Relaxed structures from a DFT study of Mo on S's site in free-standing monolayer MoS2 (2H) under 2% biaxial compression

They can include metastable forms and reference structures, such as a clean host or a free molecule. Learned potentials proposed many of the starting structures, and made any amorphous part.

A slab (Mo37S71, charge +2), relaxed in r2SCAN+rVV10:
108
Lattice="18.6531 0 0 -9.3265 16.154 0 0 0 19" pbc="T T F"
S -0.009 1.789 7.769
S 15.47 1.76 7.879
S -1.55 4.574 7.858
S -7.693 15.216 7.856
S 7.703 15.206 7.877
S 3.099 1.815 7.956
S 6.214 1.809 8.02
S 9.32 1.803 8.038
S 12.419 1.809 8.013
S 1.567 4.468 7.956
S 4.668 4.489 8.018
S 7.766 4.489 8.04
S 10.866 4.489 8.029
S 13.967 4.495 7.978
S -3.119 7.195 7.993
S 0.016 7.214 7.98
S 3.119 7.168 8.02
S 6.216 7.172 8.039
S 9.318 7.173 8.036
S 12.425 7.183 8.018
S -4.663 9.871 8.015
S -1.548 9.884 8.011
S 1.568 9.88 8.024
S 4.667 9.86 8.037
S 7.766 9.856 8.028
S 10.879 9.86 8.017
S -6.209 12.547 7.993
S 6.221 12.541 8.012
S 9.323 12.539 7.977
S -3.095 12.563 8.012
S 0.011 12.571 8.028
S 3.114 12.56 8.031
S 4.638 15.241 8.003
S -4.625 15.252 7.98
S -1.54 15.264 8.024
S 1.554 15.263 8.031
Mo 17.078 2.709 9.321
Mo 9.33 16.123 9.317
Mo 3.105 0.014 9.507
Mo 15.554 0.004 9.527
Mo 1.444 2.628 9.489
Mo 14.017 2.707 9.547
Mo 0.011 5.375 9.506
Mo 15.553 5.365 9.533
Mo 7.798 13.474 9.546
Mo 10.868 13.479 9.531
Mo 6.215 0.007 9.587
Mo 9.331 0.008 9.612
Mo 12.448 0.011 9.595
Mo 4.629 2.692 9.581
Mo 7.76 2.695 9.615
Mo 10.882 2.699 9.61
Mo 3.092 5.354 9.581
Mo 6.208 5.379 9.616
Mo 9.322 5.384 9.618
Mo 12.436 5.385 9.59
Mo -1.551 8.072 9.57
Mo 1.559 8.071 9.586
Mo 4.66 8.064 9.614
Mo 7.77 8.072 9.617
Mo 10.878 8.075 9.605
Mo 13.99 8.073 9.59
Mo -3.108 10.77 9.592
Mo 0.006 10.77 9.599
Mo 3.118 10.768 9.611
Mo 6.224 10.765 9.609
Mo 9.328 10.769 9.589
Mo 12.432 10.771 9.59
Mo -4.666 13.466 9.57
Mo -1.551 13.467 9.6
Mo 1.565 13.468 9.609
Mo 4.679 13.466 9.595
S -1.483 4.387 11.048
S -7.827 15.369 11.047
S 2.992 1.778 11.105
S 1.482 4.394 11.105
S 14.019 4.49 11.136
S -3.092 7.144 11.139
S -0.002 7.145 11.128
S -6.241 12.596 11.139
S 9.343 12.586 11.135
S -4.696 15.272 11.128
Mo -0.608 1.433 11.231
S 6.179 1.794 11.173
S 9.325 1.801 11.19
S 12.476 1.815 11.16
S 15.64 1.784 11.152
S 4.631 4.468 11.173
S 7.763 4.485 11.197
S 10.891 4.492 11.186
S 3.089 7.146 11.172
S 6.211 7.172 11.197
S 9.328 7.18 11.194
S 12.443 7.178 11.174
S -4.663 9.872 11.168
S -1.554 9.859 11.164
S 1.556 9.861 11.177
S 4.668 9.866 11.19
S 7.782 9.877 11.186
S 10.883 9.879 11.174
S -3.12 12.57 11.165
S 0.002 12.565 11.179
S 3.126 12.571 11.182
S 6.255 12.587 11.159
S -1.564 15.263 11.177
S 1.569 15.268 11.183
S 4.693 15.273 11.151
S 7.808 15.336 11.151

A slab (Mo37S71, charge +2, net moment 2 μB), relaxed in r2SCAN+rVV10:
108
Lattice="18.6531 0 0 -9.3265 16.154 0 0 0 19" pbc="T T F"
S 0.002 1.807 7.701
S 3.168 1.768 7.798
S 15.486 1.768 7.797
S -1.57 4.553 7.798
S 1.57 4.553 7.798
S 6.231 1.802 7.926
S 9.327 1.802 7.946
S 12.423 1.802 7.924
S 4.681 4.5 7.91
S 10.874 4.493 7.949
S 13.973 4.501 7.908
S -3.132 7.18 7.924
S 0.001 7.219 7.889
S 3.133 7.18 7.926
S -4.673 9.871 7.949
S -1.56 9.876 7.934
S 1.563 9.876 7.935
S -6.226 12.557 7.93
S -3.109 12.555 7.935
S 0.001 12.562 7.939
S 3.112 12.555 7.937
S 6.227 12.558 7.932
S 9.327 12.554 7.93
S -7.788 15.247 7.858
S -4.643 15.237 7.902
S 4.647 15.238 7.904
S 7.791 15.247 7.859
S -1.546 15.254 7.932
S 1.548 15.254 7.933
S 7.78 4.493 7.95
S 6.228 7.185 7.953
S 9.327 7.184 7.961
S 12.426 7.185 7.951
S 4.675 9.872 7.951
S 7.777 9.869 7.956
S 10.876 9.869 7.955
Mo -1.544 2.699 9.267
Mo 1.545 2.699 9.267
Mo 3.086 0.006 9.426
Mo 15.57 0.009 9.428
Mo 0.001 0.104 9.382
Mo 0 5.383 9.411
Mo 6.213 0.001 9.496
Mo 9.327 0.002 9.517
Mo 12.442 0.002 9.496
Mo 4.634 2.698 9.469
Mo 7.767 2.695 9.523
Mo 10.888 2.695 9.522
Mo 14.02 2.698 9.467
Mo 3.104 5.355 9.469
Mo 6.216 5.382 9.522
Mo 9.327 5.388 9.536
Mo 12.438 5.383 9.52
Mo 15.55 5.356 9.468
Mo -1.557 8.063 9.494
Mo 1.558 8.062 9.495
Mo 4.666 8.072 9.526
Mo 7.773 8.079 9.54
Mo 10.881 8.079 9.539
Mo 13.988 8.072 9.525
Mo -3.112 10.765 9.519
Mo 0.001 10.763 9.513
Mo 3.113 10.766 9.521
Mo 6.227 10.777 9.529
Mo 9.327 10.776 9.529
Mo 12.428 10.776 9.528
Mo -7.784 13.487 9.49
Mo -4.671 13.462 9.501
Mo -1.558 13.46 9.514
Mo 1.56 13.461 9.514
Mo 4.673 13.463 9.503
Mo 7.786 13.488 9.492
S 2.971 1.785 10.986
S 15.681 1.79 10.985
S 1.459 4.387 11.049
S 0 7.144 11.044
S -4.7 15.278 11.046
S 4.703 15.28 11.047
S -7.823 15.358 11.012
S 7.826 15.361 11.014
S 6.175 1.797 11.071
S 9.327 1.794 11.098
S 12.48 1.798 11.07
S -1.46 4.386 11.05
S 4.639 4.468 11.067
S 7.766 4.483 11.107
S 10.889 4.483 11.106
S 14.014 4.469 11.065
S -3.096 7.139 11.071
S 3.097 7.139 11.072
S 6.212 7.173 11.11
S 9.327 7.181 11.119
S 12.442 7.173 11.109
S -4.664 9.873 11.102
S -1.553 9.853 11.086
S 1.554 9.853 11.087
S 4.666 9.873 11.103
S 7.775 9.882 11.114
S 10.88 9.882 11.113
S -6.234 12.595 11.085
S -3.119 12.569 11.089
S 0.001 12.563 11.09
S 3.12 12.57 11.091
S 6.237 12.596 11.087
S 9.328 12.599 11.083
S -1.565 15.26 11.087
S 1.567 15.261 11.087
Mo 0.002 2.396 11.299

A slab (Mo37S71, charge +2, net moment 4 μB), relaxed in r2SCAN+rVV10:
108
Lattice="18.6531 0 0 -9.3265 16.154 0 0 0 19" pbc="T T F"
S -0.005 1.795 7.53
S 3.154 1.793 7.643
S 1.57 4.514 7.643
S 7.761 15.23 7.649
S 6.229 1.811 7.746
S 12.434 1.804 7.747
S 15.542 1.818 7.674
S -1.577 4.476 7.675
S 4.681 4.496 7.741
S 13.978 4.495 7.745
S -0.005 7.19 7.732
S -7.759 15.222 7.658
S -4.647 15.243 7.725
S 4.651 15.252 7.727
S 9.33 1.803 7.765
S 7.779 4.495 7.771
S 10.879 4.493 7.77
S -3.119 7.177 7.752
S 3.121 7.178 7.754
S 6.225 7.183 7.775
S 9.328 7.181 7.782
S 12.43 7.182 7.774
S -4.672 9.867 7.773
S -1.561 9.872 7.758
S 1.558 9.869 7.758
S 4.67 9.866 7.773
S 7.776 9.866 7.777
S 10.879 9.866 7.779
S 9.333 12.548 7.75
S -6.234 12.551 7.76
S -3.114 12.557 7.759
S -0.002 12.562 7.759
S 3.11 12.558 7.756
S 6.225 12.552 7.753
S -1.551 15.259 7.754
S 1.55 15.258 7.753
Mo 0.007 0.058 9.132
Mo 1.519 2.654 9.114
Mo -1.489 2.653 9.197
Mo 3.091 0.011 9.255
Mo 6.207 0.009 9.319
Mo 9.327 0.004 9.335
Mo 12.443 0.006 9.319
Mo 15.576 0.023 9.257
Mo 4.648 2.702 9.301
Mo 7.772 2.697 9.343
Mo 10.89 2.695 9.342
Mo 14.014 2.694 9.308
Mo -0.006 5.34 9.259
Mo 3.098 5.351 9.304
Mo 6.217 5.383 9.346
Mo 12.439 5.382 9.344
Mo 15.553 5.361 9.31
Mo -1.557 8.065 9.325
Mo 1.553 8.06 9.324
Mo 4.663 8.067 9.349
Mo 13.991 8.068 9.348
Mo -3.113 10.766 9.342
Mo -0.001 10.763 9.335
Mo 3.111 10.766 9.34
Mo 6.225 10.773 9.349
Mo -4.677 13.466 9.326
Mo -1.561 13.464 9.333
Mo 1.557 13.463 9.332
Mo 4.674 13.468 9.321
Mo 7.791 13.485 9.306
Mo 10.861 13.479 9.317
Mo 9.329 5.385 9.356
Mo 7.774 8.076 9.36
Mo 10.882 8.076 9.361
Mo 9.327 10.772 9.353
Mo 12.429 10.77 9.354
S 15.65 1.796 10.832
S 1.477 4.347 10.819
S -1.506 4.391 10.833
S 7.839 15.378 10.818
S 3.006 1.781 10.866
S 6.193 1.801 10.897
S 9.332 1.794 10.917
S 12.468 1.795 10.901
S 4.644 4.478 10.899
S 7.769 4.484 10.929
S 10.891 4.482 10.928
S 14.011 4.472 10.901
S -3.094 7.148 10.905
S -0.003 7.125 10.873
S 3.091 7.139 10.901
S 6.213 7.174 10.932
S 9.328 7.177 10.94
S 12.444 7.171 10.931
S -4.661 9.868 10.925
S -1.553 9.858 10.911
S 1.552 9.855 10.909
S 4.661 9.871 10.923
S 7.771 9.878 10.934
S 10.88 9.875 10.937
S -6.237 12.588 10.908
S -3.12 12.572 10.91
S -0.001 12.564 10.909
S 3.119 12.573 10.907
S 6.238 12.598 10.902
S 9.319 12.588 10.908
S -4.696 15.278 10.875
S -1.566 15.264 10.905
S 1.566 15.262 10.906
S 4.704 15.283 10.869
S -7.822 15.383 10.887
Mo 0.669 1.464 11.47

A slab (Mo37S71, charge +2, net moment 2 μB), relaxed in r2SCAN+rVV10:
108
Lattice="18.6531 0 0 -9.3265 16.154 0 0 0 19" pbc="T T F"
S -0.009 1.787 7.7
S 15.482 1.773 7.797
S -1.559 4.549 7.796
S -7.718 15.218 7.797
S 7.726 15.209 7.799
S 3.11 1.813 7.858
S 6.221 1.804 7.93
S 9.323 1.802 7.948
S 12.426 1.813 7.923
S 1.574 4.474 7.858
S 4.674 4.49 7.93
S 10.873 4.491 7.95
S 13.971 4.493 7.907
S -3.119 7.185 7.923
S 0.01 7.203 7.902
S 3.121 7.173 7.932
S 12.428 7.181 7.947
S -4.667 9.867 7.944
S -1.554 9.877 7.931
S 1.566 9.873 7.936
S 10.881 9.861 7.948
S -6.216 12.548 7.923
S 6.232 12.542 7.926
S 9.325 12.541 7.909
S -3.101 12.557 7.931
S 0.004 12.563 7.937
S 3.112 12.554 7.935
S -4.636 15.249 7.902
S 4.632 15.235 7.889
S -1.545 15.261 7.934
S 1.55 15.259 7.933
S 7.773 4.491 7.954
S 6.224 7.175 7.955
S 9.324 7.175 7.96
S 4.671 9.861 7.951
S 7.774 9.859 7.951
Mo 18.645 0.004 9.268
Mo 17.1 2.679 9.266
Mo 3.092 0.015 9.427
Mo 15.548 -0.001 9.41
Mo 1.466 2.638 9.381
Mo 0.007 5.357 9.426
Mo 6.214 0.005 9.5
Mo 9.33 0.003 9.518
Mo 12.449 0.008 9.494
Mo 4.636 2.688 9.491
Mo 7.764 2.694 9.527
Mo 10.886 2.695 9.523
Mo 14.02 2.7 9.467
Mo 3.094 5.358 9.491
Mo 6.213 5.379 9.528
Mo 9.326 5.382 9.537
Mo 12.44 5.382 9.519
Mo 15.557 5.354 9.467
Mo -1.551 8.069 9.494
Mo 1.56 8.066 9.502
Mo 4.663 8.064 9.529
Mo 7.773 8.073 9.538
Mo 10.88 8.073 9.534
Mo 13.992 8.068 9.52
Mo -3.109 10.766 9.514
Mo 0.005 10.764 9.513
Mo 3.116 10.766 9.52
Mo 6.225 10.768 9.526
Mo 9.329 10.77 9.52
Mo 12.432 10.771 9.52
Mo -4.666 13.464 9.494
Mo -1.554 13.464 9.512
Mo 1.562 13.463 9.512
Mo 4.68 13.465 9.495
Mo 7.797 13.479 9.47
Mo 10.863 13.483 9.467
S 2.996 1.787 11.012
S 15.681 1.761 11.049
S -1.478 4.371 10.985
S 1.493 4.388 11.013
S 0.001 7.133 11.046
S -4.7 15.276 11.046
S 4.696 15.273 11.044
S -7.832 15.376 10.985
S 6.184 1.792 11.085
S 9.327 1.794 11.1
S 12.479 1.803 11.07
S 4.635 4.468 11.083
S 7.764 4.482 11.112
S 10.892 4.483 11.107
S 14.02 4.474 11.064
S -3.088 7.139 11.069
S 3.092 7.146 11.086
S 6.212 7.17 11.113
S 9.328 7.176 11.117
S 12.445 7.173 11.104
S -4.661 9.87 11.095
S -1.551 9.858 11.086
S 1.557 9.858 11.09
S 4.665 9.868 11.103
S 7.777 9.878 11.109
S 10.884 9.878 11.105
S -6.24 12.598 11.069
S -3.116 12.57 11.085
S 0.003 12.563 11.089
S 3.127 12.572 11.086
S 6.249 12.593 11.072
S 9.334 12.592 11.066
S -1.562 15.261 11.088
S 1.573 15.264 11.085
S 7.815 15.388 11.05
Mo -0.52 1.496 11.3

A slab (Mo37S71, net moment 2 μB), relaxed in r2SCAN+rVV10:
108
Lattice="18.6531 0 0 -9.3265 16.154 0 0 0 19" pbc="T T F"
S 0.007 1.795 7.702
S 3.146 1.788 7.832
S 15.483 1.773 7.794
S -1.556 4.54 7.816
S 1.574 4.527 7.821
S -7.741 15.235 7.836
S 7.737 15.213 7.805
S 6.231 1.799 7.929
S 9.325 1.8 7.95
S 12.417 1.803 7.919
S 4.687 4.496 7.91
S 13.987 4.499 7.925
S -3.12 7.18 7.949
S -0.001 7.218 7.899
S 3.123 7.194 7.917
S 1.552 9.881 7.935
S 4.669 9.869 7.942
S 6.216 12.542 7.914
S -0.012 12.561 7.946
S 3.093 12.551 7.926
S 9.338 12.551 7.925
S -4.641 15.241 7.914
S 4.616 15.228 7.874
S -1.553 15.253 7.943
S 1.534 15.252 7.93
S 7.787 4.492 7.954
S 10.885 4.495 7.96
S 6.233 7.185 7.95
S 9.338 7.183 7.972
S 12.438 7.184 7.972
S -4.669 9.869 7.975
S -1.566 9.877 7.952
S 7.783 9.867 7.956
S 10.889 9.868 7.972
S -6.223 12.557 7.953
S -3.113 12.556 7.956
Mo -0.026 0.042 9.312
Mo -1.531 2.66 9.28
Mo 1.519 2.684 9.331
Mo 3.101 0.018 9.435
Mo 0.019 5.379 9.418
Mo 6.212 16.142 9.391
Mo 6.212 0.005 9.507
Mo 9.323 0 9.52
Mo 4.646 2.696 9.472
Mo 7.769 2.694 9.525
Mo 10.887 2.691 9.524
Mo 14.009 2.682 9.465
Mo -3.08 5.354 9.488
Mo 3.107 5.375 9.463
Mo 6.219 5.385 9.517
Mo 9.333 5.384 9.543
Mo 12.449 5.379 9.534
Mo -4.656 8.068 9.548
Mo -1.551 8.068 9.511
Mo 1.558 8.074 9.495
Mo 4.665 8.074 9.517
Mo 7.777 8.079 9.54
Mo -6.221 10.778 9.549
Mo -3.111 10.769 9.541
Mo -0.002 10.766 9.522
Mo 3.108 10.767 9.513
Mo 6.22 10.773 9.518
Mo 9.329 10.778 9.532
Mo -7.788 13.497 9.494
Mo -4.671 13.469 9.519
Mo -1.56 13.463 9.527
Mo 1.551 13.46 9.512
Mo 4.66 13.458 9.481
Mo 7.774 13.475 9.464
Mo 3.107 16.152 9.484
Mo 10.887 8.078 9.554
S 2.993 1.807 10.997
S 15.669 1.761 10.97
S -1.439 4.347 10.999
S 1.513 4.399 10.988
S 0.013 7.136 11.049
S 4.692 15.269 11.025
S -7.845 15.408 11.009
S 7.804 15.359 10.977
S 6.18 1.802 11.078
S 9.327 1.793 11.1
S 12.475 1.786 11.069
S 4.637 4.476 11.061
S 7.763 4.484 11.106
S 10.895 4.477 11.112
S 14.031 4.452 11.071
S -3.078 7.133 11.093
S 3.097 7.149 11.069
S 6.209 7.175 11.102
S 9.326 7.178 11.124
S 12.448 7.166 11.124
S -4.661 9.872 11.123
S -1.547 9.857 11.103
S 1.558 9.859 11.088
S 4.662 9.873 11.093
S 7.769 9.886 11.108
S 10.876 9.885 11.124
S -6.245 12.609 11.097
S -3.119 12.576 11.107
S 0.002 12.565 11.097
S 3.118 12.571 11.08
S 6.228 12.596 11.065
S 9.314 12.609 11.073
S -4.7 15.288 11.062
S -1.565 15.265 11.096
S 1.567 15.26 11.083
Mo -0.159 1.805 11.298

A slab (Mo37S71, net moment 4 μB), relaxed in r2SCAN+rVV10:
108
Lattice="18.6531 0 0 -9.3265 16.154 0 0 0 19" pbc="T T F"
S 0.003 1.798 7.609
S 3.168 1.775 7.67
S 15.514 1.797 7.698
S -1.569 4.492 7.711
S 1.566 4.548 7.67
S -7.777 15.243 7.713
S 7.76 15.232 7.7
S 6.238 1.798 7.783
S 9.33 1.798 7.809
S 12.424 1.8 7.789
S 4.683 4.499 7.768
S 7.783 4.492 7.811
S 10.881 4.492 7.818
S 13.981 4.494 7.792
S -3.119 7.178 7.801
S -0.007 7.204 7.767
S 3.121 7.195 7.783
S 6.228 7.188 7.811
S 9.332 7.183 7.828
S 12.433 7.182 7.825
S -4.67 9.869 7.824
S -1.563 9.875 7.807
S 1.553 9.878 7.799
S 4.668 9.874 7.809
S 7.777 9.871 7.818
S 10.881 9.87 7.826
S -6.225 12.558 7.802
S -3.111 12.556 7.807
S -0.006 12.561 7.806
S 3.101 12.557 7.797
S 6.217 12.553 7.79
S 9.328 12.555 7.792
S -4.646 15.239 7.767
S 4.637 15.241 7.761
S -1.55 15.253 7.799
S 1.543 15.254 7.797
Mo 18.616 0.059 9.219
Mo 17.127 2.632 9.217
Mo 1.566 2.699 9.157
Mo 3.092 0.014 9.289
Mo 15.553 0.006 9.292
Mo 4.653 2.693 9.326
Mo 14.008 2.685 9.344
Mo 0.003 5.363 9.288
Mo 3.104 5.376 9.326
Mo 7.775 13.483 9.345
Mo 6.211 0.003 9.359
Mo 9.324 0 9.38
Mo 12.437 0.001 9.359
Mo 7.77 2.693 9.382
Mo 10.887 2.691 9.386
Mo -3.094 5.36 9.351
Mo 6.217 5.385 9.376
Mo 9.329 5.385 9.399
Mo 12.442 5.38 9.392
Mo -4.659 8.069 9.398
Mo -1.555 8.068 9.369
Mo 1.554 8.07 9.359
Mo 4.662 8.076 9.382
Mo 7.773 8.08 9.399
Mo 10.883 8.079 9.407
Mo -6.223 10.778 9.398
Mo -3.112 10.768 9.392
Mo -0.003 10.765 9.382
Mo 3.107 10.768 9.38
Mo 6.22 10.776 9.386
Mo 9.325 10.778 9.392
Mo -7.786 13.488 9.352
Mo -4.672 13.466 9.37
Mo -1.559 13.462 9.382
Mo 1.553 13.461 9.377
Mo 4.664 13.463 9.359
S 2.992 1.802 10.85
S 6.183 1.798 10.933
S 12.467 1.79 10.941
S 15.647 1.775 10.872
S -1.482 4.364 10.869
S 1.501 4.383 10.85
S 4.638 4.473 10.919
S 14.02 4.464 10.941
S 0.003 7.131 10.911
S 3.094 7.148 10.933
S 3.115 12.571 10.949
S 6.229 12.595 10.941
S 9.321 12.603 10.942
S -4.704 15.284 10.911
S 1.563 15.26 10.949
S 4.692 15.274 10.91
S -7.842 15.382 10.869
S 7.806 15.358 10.872
S 9.326 1.792 10.96
S 7.762 4.483 10.963
S 10.89 4.48 10.971
S -3.087 7.142 10.95
S 6.208 7.173 10.964
S 9.325 7.179 10.98
S 12.444 7.171 10.977
S -4.663 9.872 10.973
S -1.552 9.857 10.958
S 1.553 9.857 10.951
S 4.66 9.873 10.96
S 7.769 9.884 10.971
S 10.878 9.885 10.977
S -6.24 12.602 10.951
S -3.121 12.574 10.958
S -0.001 12.564 10.957
S -1.569 15.263 10.951
Mo 0.229 1.941 11.391

A slab (Mo37S71, charge +1, net moment 1 μB), relaxed in r2SCAN+rVV10:
108
Lattice="18.6531 0 0 -9.3265 16.154 0 0 0 19" pbc="T T F"
S -0.005 1.791 7.714
S 15.471 1.774 7.808
S -1.552 4.555 7.823
S -7.71 15.223 7.821
S 7.716 15.202 7.806
S 3.11 1.81 7.895
S 1.568 4.479 7.897
S 13.974 4.496 7.937
S 0.01 7.209 7.933
S 9.327 12.544 7.936
S -4.631 15.249 7.932
S 4.622 15.232 7.911
S 6.218 1.807 7.967
S 9.321 1.804 7.983
S 12.42 1.813 7.953
S 4.672 4.492 7.964
S 7.772 4.491 7.991
S 10.872 4.493 7.984
S -3.119 7.189 7.954
S 3.119 7.172 7.968
S 6.222 7.176 7.991
S 9.324 7.177 7.996
S 12.429 7.183 7.982
S -4.667 9.87 7.978
S -1.555 9.879 7.967
S 1.562 9.876 7.97
S 4.668 9.861 7.983
S 7.773 9.86 7.983
S 10.881 9.864 7.981
S 6.225 12.541 7.952
S -6.214 12.55 7.953
S -3.102 12.559 7.966
S 0.002 12.564 7.972
S 3.105 12.552 7.964
S -1.546 15.26 7.969
S 1.543 15.259 7.964
Mo 18.628 0.005 9.273
Mo 17.093 2.667 9.276
Mo 15.546 0.001 9.42
Mo 1.46 2.635 9.423
Mo 3.104 0.018 9.456
Mo 6.214 0.005 9.534
Mo 12.443 0.007 9.52
Mo 4.633 2.694 9.524
Mo 14.022 2.696 9.492
Mo -3.094 5.36 9.492
Mo 0.013 5.37 9.457
Mo 3.095 5.356 9.525
Mo -1.551 8.069 9.527
Mo 1.557 8.07 9.535
Mo -3.109 10.769 9.549
Mo 0.003 10.767 9.547
Mo 9.327 10.775 9.55
Mo -7.787 13.487 9.491
Mo -4.668 13.468 9.526
Mo -1.554 13.465 9.547
Mo 1.56 13.464 9.544
Mo 4.673 13.464 9.519
Mo 7.792 13.486 9.49
Mo 9.328 0.004 9.552
Mo 7.763 2.694 9.561
Mo 10.886 2.696 9.555
Mo 6.211 5.38 9.564
Mo 9.326 5.384 9.572
Mo 12.441 5.381 9.55
Mo -4.66 8.071 9.552
Mo 4.661 8.067 9.562
Mo 7.772 8.076 9.572
Mo 10.881 8.076 9.567
Mo -6.221 10.775 9.552
Mo 3.114 10.767 9.552
Mo 6.223 10.77 9.555
S 2.995 1.786 11.048
S -1.475 4.361 10.996
S 1.489 4.39 11.049
S -7.842 15.392 10.996
S 6.18 1.794 11.117
S 9.328 1.795 11.133
S 12.482 1.801 11.097
S 15.688 1.762 11.055
S 4.633 4.469 11.118
S 7.764 4.482 11.146
S 10.894 4.484 11.139
S 14.027 4.471 11.089
S -3.088 7.137 11.099
S 0 7.138 11.079
S 3.09 7.146 11.117
S 6.21 7.174 11.146
S 12.446 7.173 11.135
S -4.662 9.872 11.128
S -1.552 9.858 11.118
S 1.555 9.861 11.122
S 4.665 9.872 11.133
S 7.776 9.884 11.138
S 10.881 9.884 11.135
S -6.244 12.604 11.098
S -3.12 12.573 11.118
S 0.004 12.566 11.122
S 3.126 12.575 11.115
S 6.246 12.6 11.096
S 9.331 12.604 11.088
S -4.698 15.277 11.079
S -1.563 15.262 11.122
S 1.572 15.265 11.116
S 4.7 15.277 11.06
S 7.814 15.394 11.053
S 9.328 7.18 11.15
Mo -0.466 1.517 11.286

A slab (Mo37S71, charge +1, net moment 3 μB), relaxed in r2SCAN+rVV10:
108
Lattice="18.6531 0 0 -9.3265 16.154 0 0 0 19" pbc="T T F"
S -0.007 1.787 7.637
S 15.481 1.777 7.707
S -1.563 4.553 7.704
S -7.731 15.218 7.717
S 7.751 15.225 7.741
S 3.109 1.812 7.766
S 6.216 1.805 7.843
S 12.418 1.808 7.831
S 1.57 4.476 7.77
S 4.667 4.491 7.847
S 13.968 4.501 7.812
S -3.119 7.192 7.829
S 0.012 7.203 7.818
S -4.664 9.869 7.85
S -1.548 9.877 7.844
S -6.21 12.544 7.826
S 9.315 12.548 7.833
S -3.096 12.558 7.839
S -4.635 15.249 7.808
S 4.645 15.24 7.813
S -1.544 15.259 7.846
S 1.553 15.258 7.849
S 9.318 1.802 7.859
S 7.766 4.492 7.868
S 10.866 4.494 7.858
S 3.12 7.175 7.853
S 6.217 7.179 7.876
S 9.317 7.18 7.874
S 12.424 7.186 7.854
S 1.569 9.876 7.857
S 4.673 9.868 7.876
S 7.768 9.866 7.874
S 10.874 9.866 7.86
S 0.011 12.564 7.853
S 3.119 12.558 7.859
S 6.238 12.556 7.859
Mo 0.021 0.018 9.216
Mo 17.089 2.699 9.178
Mo 3.091 0.005 9.336
Mo 15.561 0.014 9.329
Mo 1.477 2.639 9.289
Mo -0.002 5.356 9.339
Mo 6.213 0.003 9.41
Mo 9.329 0.004 9.43
Mo 12.449 0.01 9.409
Mo 4.631 2.687 9.403
Mo 7.76 2.693 9.438
Mo 10.88 2.697 9.43
Mo 14.005 2.706 9.372
Mo 3.092 5.357 9.408
Mo 6.208 5.379 9.445
Mo 9.321 5.385 9.448
Mo 12.434 5.386 9.423
Mo 15.551 5.364 9.371
Mo -4.662 8.072 9.425
Mo -1.552 8.068 9.405
Mo 1.557 8.068 9.421
Mo 4.66 8.068 9.45
Mo 10.878 8.077 9.443
Mo -6.218 10.771 9.426
Mo -3.106 10.767 9.422
Mo 0.006 10.767 9.429
Mo 3.117 10.77 9.444
Mo 9.327 10.774 9.439
Mo -7.777 13.472 9.375
Mo -4.664 13.463 9.399
Mo -1.551 13.463 9.423
Mo 1.565 13.466 9.431
Mo 4.682 13.472 9.422
Mo 7.802 13.491 9.406
Mo 7.769 8.076 9.456
Mo 6.226 10.775 9.452
S 2.988 1.775 10.923
S 15.663 1.799 10.929
S -1.492 4.364 10.895
S 1.482 4.381 10.923
S -7.817 15.341 10.893
S 6.179 1.79 10.994
S 9.324 1.796 11.01
S 12.471 1.808 10.978
S 4.631 4.464 10.999
S 7.761 4.48 11.023
S 10.889 4.486 11.013
S 14.012 4.481 10.969
S -3.093 7.142 10.975
S -0.004 7.13 10.96
S 3.088 7.144 11.004
S 6.209 7.17 11.03
S 9.328 7.178 11.028
S 12.443 7.176 11.009
S -4.659 9.871 11.002
S -1.553 9.857 10.996
S 1.553 9.86 11.008
S 4.664 9.871 11.026
S 7.779 9.88 11.03
S 10.887 9.88 11.014
S -6.23 12.592 10.977
S -3.116 12.57 10.991
S 0.003 12.566 11.004
S 3.126 12.578 11.009
S 6.25 12.602 11
S 9.345 12.594 10.987
S -4.698 15.272 10.953
S -1.563 15.261 10.998
S 1.572 15.269 10.999
S 4.707 15.291 10.961
S 7.843 15.419 10.978
Mo -0.563 1.552 11.363
